Relaxed structures: P42/mnm MnF2(101) on P63/mmc MoSe2(0001)

2 cells of MnF2(101) on 6 of MoSe2(0001), with [10-1] along [1-100]; the film is strained by +2.7% and −2.0% in the plane and −0.4% along its normal. The learned potential PET-MAD placed the film on the substrate, for up to three pairs of terminations. DFT then relaxed up to 6 Å on each side of the interface, with the rest of the substrate held and the rest of the film rigid, and the same atoms of each slab alone.

The interface (56 F, 28 Mn, 24 Mo and 48 Se atoms), relaxed in r2SCAN+rVV10:
156
Lattice="0 5.733 0 -9.9299 0 0 0 0 57.6" pbc="T T F"
Se -8.27 0.955 7.144
Se -4.96 0.955 7.144
Se -1.65 0.955 7.144
Se -9.925 3.822 7.144
Se -6.615 3.822 7.144
Se -3.305 3.822 7.144
Mo -9.927 1.91 8.799
Mo -6.617 1.91 8.799
Mo -3.307 1.91 8.799
Mo -8.272 4.777 8.799
Mo -4.962 4.777 8.799
Mo -1.652 4.777 8.799
Se -8.273 0.954 10.447
Se -4.963 0.954 10.447
Se -1.653 0.954 10.447
Se -9.928 3.821 10.447
Se -6.617 3.821 10.447
Se -3.308 3.821 10.447
Se -6.62 1.911 13.732
Se -3.31 1.911 13.732
Se 0 1.911 13.732
Se -8.275 4.777 13.732
Se -4.965 4.777 13.732
Se -1.655 4.777 13.732
Mo -8.275 0.956 15.392
Mo -4.965 0.956 15.392
Mo -1.655 0.956 15.392
Mo -6.62 3.822 15.392
Mo -3.31 3.822 15.392
Mo 0 3.822 15.392
Se -6.62 1.911 17.051
Se -3.31 1.911 17.051
Se 0 1.911 17.051
Se -8.275 4.777 17.051
Se -4.965 4.777 17.051
Se -1.655 4.777 17.051
Se -8.275 0.956 20.295
Se -4.965 0.956 20.295
Se -1.655 0.956 20.295
Se -6.62 3.822 20.295
Se -3.31 3.822 20.295
Se 0 3.822 20.295
Mo -6.62 1.911 21.954
Mo -3.31 1.911 21.954
Mo 0 1.911 21.954
Mo -8.275 4.777 21.954
Mo -4.965 4.777 21.954
Mo -1.655 4.777 21.954
Se -8.275 0.956 23.614
Se -4.965 0.956 23.614
Se -1.655 0.956 23.614
Se -6.62 3.822 23.614
Se -3.31 3.822 23.614
Se 0 3.822 23.614
Se -6.632 0.006 26.827
Se -0.007 0.013 26.842
Se -8.286 2.874 26.84
Se -4.976 2.865 26.819
Se -1.657 2.877 26.834
Se -3.314 5.731 26.823
Mo -6.625 1.919 28.485
Mo -3.323 1.908 28.471
Mo -0.007 1.922 28.497
Mo -8.282 4.784 28.489
Mo -4.97 4.775 28.472
Mo -1.667 4.79 28.492
Se -6.618 0.005 30.113
Se -3.334 0.003 30.148
Se -4.96 2.866 30.137
Se -1.685 2.876 30.116
Se -0.003 0.012 30.152
Se -8.276 2.877 30.16
F -1.725 1.327 32.694
F -6.634 1.381 32.723
F -6.133 4.229 32.691
F -1.166 4.211 32.727
Mn -5.224 0.12 33.392
Mn -0.26 0.129 33.361
Mn -7.581 3.004 33.36
Mn -2.596 2.977 33.391
F -9.162 1.849 34.108
F -4.181 1.835 34.128
F -8.601 4.723 34.113
F -3.644 4.699 34.122
F -6.094 0.268 35.301
F -1.133 0.272 35.288
F -6.698 3.141 35.286
F -1.732 3.135 35.3
Mn -5.144 2 36.046
Mn -0.175 1.99 36.045
Mn -7.654 4.858 36.046
Mn -2.688 4.865 36.045
F -8.613 0.814 36.876
F -3.648 0.818 36.876
F -9.15 3.682 36.874
F -4.186 3.688 36.875
F -6.13 2.148 37.941
F -1.165 2.148 37.941
F -6.666 5.014 37.941
F -1.701 5.014 37.941
Mn -7.639 0.957 38.764
Mn -2.674 0.957 38.764
Mn -5.157 3.823 38.764
Mn -0.192 3.823 38.764
F -8.613 2.632 39.588
F -3.648 2.632 39.588
F -9.148 5.499 39.588
F -4.183 5.499 39.588
F -6.666 1.095 40.65
F -1.701 1.095 40.65
F -6.13 3.962 40.65
F -1.165 3.962 40.65
Mn -7.639 2.771 41.473
Mn -2.674 2.771 41.473
Mn -5.157 5.637 41.473
Mn -0.192 5.637 41.473
F -9.148 1.58 42.297
F -4.183 1.58 42.297
F -8.613 4.446 42.297
F -3.648 4.446 42.297
F -6.13 0.043 43.359
F -1.165 0.043 43.359
F -6.666 2.909 43.359
F -1.701 2.909 43.359
Mn -5.157 1.718 44.183
Mn -0.192 1.718 44.183
Mn -7.639 4.585 44.183
Mn -2.674 4.585 44.183
F -8.613 0.527 45.006
F -3.648 0.527 45.006
F -9.148 3.393 45.006
F -4.183 3.393 45.006
F -6.13 1.857 46.069
F -1.165 1.857 46.069
F -6.666 4.723 46.069
F -1.701 4.723 46.069
Mn -7.639 0.666 46.892
Mn -2.674 0.666 46.892
Mn -5.157 3.532 46.892
Mn -0.192 3.532 46.892
F -8.613 2.341 47.716
F -3.648 2.341 47.716
F -9.148 5.207 47.716
F -4.183 5.207 47.716
F -6.666 0.804 48.778
F -1.701 0.804 48.778
F -6.13 3.671 48.778
F -1.165 3.671 48.778
Mn -7.639 2.479 49.601
Mn -2.674 2.479 49.601
Mn -5.157 5.346 49.601
Mn -0.192 5.346 49.601
F -9.148 1.288 50.425
F -4.183 1.288 50.425
F -8.613 4.155 50.425
F -3.648 4.155 50.425

The strained slab of P42/mnm MnF2(101) alone (56 F and 28 Mn atoms), relaxed in r2SCAN+rVV10:
84
Lattice="0 5.733 0 -9.9299 0 0 0 0 32" pbc="T T F"
F -6.635 1.36 7.148
F -1.673 1.358 7.147
F -6.162 4.224 7.146
F -1.201 4.227 7.147
Mn -5.267 0.102 7.899
Mn -0.303 0.103 7.899
Mn -7.533 2.97 7.899
Mn -2.569 2.97 7.898
F -9.139 1.831 8.629
F -4.176 1.832 8.628
F -8.627 4.697 8.63
F -3.66 4.697 8.63
F -6.119 0.279 9.808
F -1.155 0.28 9.808
F -6.679 3.146 9.807
F -1.716 3.145 9.807
Mn -5.132 1.986 10.564
Mn -0.167 1.986 10.564
Mn -7.667 4.852 10.564
Mn -2.702 4.852 10.564
F -8.612 0.803 11.395
F -3.646 0.804 11.394
F -9.151 3.669 11.396
F -4.185 3.667 11.396
F -6.132 2.114 12.467
F -1.167 2.114 12.467
F -6.668 4.98 12.467
F -1.703 4.98 12.467
Mn -7.641 0.923 13.291
Mn -2.676 0.923 13.291
Mn -5.159 3.789 13.291
Mn -0.194 3.789 13.291
F -8.614 2.598 14.114
F -3.65 2.598 14.114
F -9.15 5.465 14.114
F -4.185 5.465 14.114
F -6.668 1.061 15.177
F -1.703 1.061 15.177
F -6.132 3.928 15.177
F -1.167 3.928 15.177
Mn -7.641 2.736 16
Mn -2.676 2.736 16
Mn -5.159 5.603 16
Mn -0.194 5.603 16
F -9.15 1.545 16.823
F -4.185 1.545 16.823
F -8.614 4.412 16.823
F -3.65 4.412 16.823
F -6.132 0.009 17.886
F -1.167 0.009 17.886
F -6.668 2.875 17.886
F -1.703 2.875 17.886
Mn -5.159 1.684 18.709
Mn -0.194 1.684 18.709
Mn -7.641 4.551 18.709
Mn -2.676 4.551 18.709
F -8.614 0.493 19.533
F -3.65 0.493 19.533
F -9.15 3.359 19.533
F -4.185 3.359 19.533
F -6.132 1.823 20.595
F -1.167 1.823 20.595
F -6.668 4.689 20.595
F -1.703 4.689 20.595
Mn -7.641 0.631 21.419
Mn -2.676 0.631 21.419
Mn -5.159 3.498 21.419
Mn -0.194 3.498 21.419
F -8.614 2.307 22.242
F -3.65 2.307 22.242
F -9.15 5.173 22.242
F -4.185 5.173 22.242
F -6.668 0.77 23.305
F -1.703 0.77 23.305
F -6.132 3.636 23.305
F -1.167 3.636 23.305
Mn -7.641 2.445 24.128
Mn -2.676 2.445 24.128
Mn -5.159 5.312 24.128
Mn -0.194 5.312 24.128
F -9.15 1.254 24.951
F -4.185 1.254 24.951
F -8.614 4.121 24.951
F -3.65 4.121 24.951
